Relaxed crystal structures

Pd2In (Pnma), relaxed in r2SCAN+rVV10:
{"group": "Pnma", "cell": {"a": 5.622, "b": 4.213, "c": 8.243}, "sites": [["Pd", "4c", 0.0686, 0.25, 0.7309], ["Pd", "4c", 0.1572, 0.25, 0.0723], ["In", "4c", 0.6757, 0.25, 0.0995]]}

Ir3In3B (P-62m), relaxed in r2SCAN+rVV10:
{"group": "P-62m", "cell": {"a": 6.807, "c": 2.898}, "sites": [["Ir", "3f", 0.2423, 0, 0], ["In", "3g", 0.5837, 0, 0.5], ["B", "1b", 0, 0, 0.5]]}

Pt2ZnIn (I4/mmm), relaxed in r2SCAN+rVV10:
{"group": "I4/mmm", "cell": {"a": 4.084, "c": 7.52}, "sites": [["In", "2a", 0, 0, 0], ["Zn", "2b", 0, 0, 0.5], ["Pt", "4d", 0, 0.5, 0.25]]}

InS (P41212), relaxed in r2SCAN+rVV10:
{"group": "P4_12_12", "cell": {"a": 4.02, "c": 22.186}, "sites": [["In", "8b", -0.0258, 0.0712, 0.0613], ["S", "8b", 0.0032, 0.0038, 0.1741]]}

InS (I4/mmm), relaxed in r2SCAN+rVV10:
{"group": "I4/mmm", "cell": {"a": 3.959, "c": 11.228}, "sites": [["In", "4e", 0, 0, 0.1238], ["S", "4e", 0, 0, 0.3486]]}

CaIn4S5 (Imm2), relaxed in r2SCAN+rVV10:
{"group": "Imm2", "cell": {"a": 3.946, "b": 28.272, "c": 4.066}, "sites": [["S", "2a", 0, 0, 0], ["Ca", "2b", 0, 0.5, 0.0026], ["In", "4d", 0, 0.1028, 0.0825], ["In", "4d", 0, 0.1986, 0.8783], ["S", "4d", 0, 0.2876, -0.0325], ["S", "4d", 0, 0.405, 0.9883]]}

InIrTe (P3m1), relaxed in r2SCAN+rVV10:
{"group": "P3m1", "cell": {"a": 3.778, "c": 5.606}, "sites": [["Ir", "1a", 0, 0, 0], ["In", "1b", "1/3", "2/3", 0.2955], ["Te", "1c", "2/3", "1/3", 0.7516]]}

Pt2InSb (Pmn21), relaxed in r2SCAN+rVV10:
{"group": "Pmn2_1", "cell": {"a": 3.966, "b": 6.188, "c": 6.301}, "sites": [["Pt", "2a", 0, 0.7537, 0.195], ["Pt", "2a", 0, 0.2668, 0.3195], ["In", "2a", 0, 0.9467, 0.6104], ["Sb", "2a", 0, 0.4299, 0.9192]]}

Rh2InSb (Pmn21), relaxed in r2SCAN:
{"group": "Pmn2_1", "cell": {"a": 3.886, "b": 5.906, "c": 6.535}, "sites": [["Rh", "2a", 0, 0.7469, 0.197], ["Rh", "2a", 0, 0.2726, 0.2693], ["In", "2a", 0, 0.9619, 0.5731], ["Sb", "2a", 0, 0.4524, 0.8969]]}

Pt2InGe (Pmn21), relaxed in r2SCAN:
{"group": "Pmn2_1", "cell": {"a": 3.599, "b": 6.393, "c": 6.175}, "sites": [["Pt", "2a", 0, 0.725, 0.195], ["Pt", "2a", 0, 0.2881, 0.3107], ["In", "2a", 0, 0.9559, 0.5896], ["Ge", "2a", 0, 0.4293, 0.9243]]}

Pt2InGe (Pmmn), relaxed in r2SCAN+rVV10:
{"group": "Pmmn", "origin": 2, "cell": {"a": 3.909, "b": 5.461, "c": 6.858}, "sites": [["Pt", "4e", 0.25, 0.0009, 0.2193], ["In", "2a", 0.25, 0.25, 0.5738], ["Ge", "2b", 0.25, 0.75, 0.9083]]}

Pt2InSb (P-6m2), relaxed in r2SCAN+rVV10:
{"group": "P-6m2", "cell": {"a": 4.126, "c": 5.464}, "sites": [["Pt", "2g", 0, 0, 0.2514], ["In", "1c", "1/3", "2/3", 0], ["Sb", "1f", "2/3", "1/3", 0.5]]}

Pd2InSb (Pmn21), relaxed in r2SCAN:
{"group": "Pmn2_1", "cell": {"a": 3.944, "b": 6.143, "c": 6.442}, "sites": [["Pd", "2a", 0, 0.7532, 0.19], ["Pd", "2a", 0, 0.2682, 0.3118], ["In", "2a", 0, 0.9475, 0.5993], ["Sb", "2a", 0, 0.4326, 0.9148]]}

RhPtInSb (Pmn21), relaxed in r2SCAN+rVV10:
{"group": "Pmn2_1", "cell": {"a": 3.955, "b": 5.792, "c": 6.632}, "sites": [["Rh", "2a", 0, 0.744, 0.196], ["Pt", "2a", 0, 0.2615, 0.2797], ["In", "2a", 0, 0.9587, 0.5794], ["Sb", "2a", 0, 0.4403, 0.9025]]}

Rh2PdPtIn2Sb2 (Pm), relaxed in r2SCAN+rVV10:
{"group": "Pm", "cell": {"a": 6.081, "b": 3.819, "c": 6.455, "beta": 90.09}, "sites": [["Rh", "1a", 0.745, 0, 0.196], ["Rh", "1b", 0.2656, 0.5, 0.696], ["Pt", "1a", 0.2708, 0, 0.3108], ["Pd", "1b", 0.7367, 0.5, 0.8126], ["In", "1a", 0.9583, 0, 0.5986], ["In", "1b", 0.0511, 0.5, 0.0952], ["Sb", "1a", 0.4319, 0, 0.9205], ["Sb", "1b", 0.5751, 0.5, 0.4196]]}

IrPtInSb (Pmn21), relaxed in r2SCAN:
{"group": "Pmn2_1", "cell": {"a": 4.034, "b": 5.56, "c": 7.103}, "sites": [["Ir", "2a", 0, 0.7347, 0.208], ["Pt", "2a", 0, 0.2395, 0.2092], ["In", "2a", 0, 1.0026, 0.5389], ["Sb", "2a", 0, 0.4892, 0.8787]]}

RhPtInSb (Pmma), relaxed in r2SCAN+rVV10:
{"group": "Pmma", "cell": {"a": 5.565, "b": 4.03, "c": 6.944}, "sites": [["Rh", "2a", 0, 0, 0], ["Pt", "2d", 0, 0.5, 0.5], ["In", "2e", 0.25, 0, 0.3279], ["Sb", "2f", 0.25, 0.5, 0.8411]]}

Rh2PdPtIn2Sb2 (P2/m), relaxed in r2SCAN+rVV10:
{"group": "P2/m", "cell": {"a": 5.593, "b": 4.01, "c": 6.927, "beta": 90.34}, "sites": [["Rh", "1a", 0, 0, 0], ["Rh", "1d", 0.5, 0, 0], ["Pd", "1f", 0, 0.5, 0.5], ["Pt", "1h", 0.5, 0.5, 0.5], ["In", "2m", 0.2507, 0, 0.6714], ["Sb", "2n", 0.2524, 0.5, 0.1601]]}

Rh3PtIn2Sb2 (P2/m), relaxed in r2SCAN:
{"group": "P2/m", "cell": {"a": 5.651, "b": 3.997, "c": 6.865, "beta": 90.01}, "sites": [["Rh", "1a", 0, 0, 0], ["Rh", "1d", 0.5, 0, 0], ["Rh", "1f", 0, 0.5, 0.5], ["Pt", "1h", 0.5, 0.5, 0.5], ["In", "2m", 0.2435, 0, 0.6671], ["Sb", "2n", 0.2484, 0.5, 0.1645]]}

Rh3PtIn2Sb2 (Pm), relaxed in r2SCAN+rVV10:
{"group": "Pm", "cell": {"a": 5.832, "b": 3.94, "c": 6.519, "beta": 89.8}, "sites": [["Rh", "1a", 0.745, 0, 0.196], ["Rh", "1b", 0.2532, 0.5, 0.699], ["Pt", "1a", 0.2645, 0, 0.2753], ["Rh", "1b", 0.7311, 0.5, 0.7787], ["In", "1a", 0.9585, 0, 0.5847], ["In", "1b", 0.0401, 0.5, 0.0761], ["Sb", "1a", 0.4527, 0, 0.8928], ["Sb", "1b", 0.5629, 0.5, 0.4046]]}
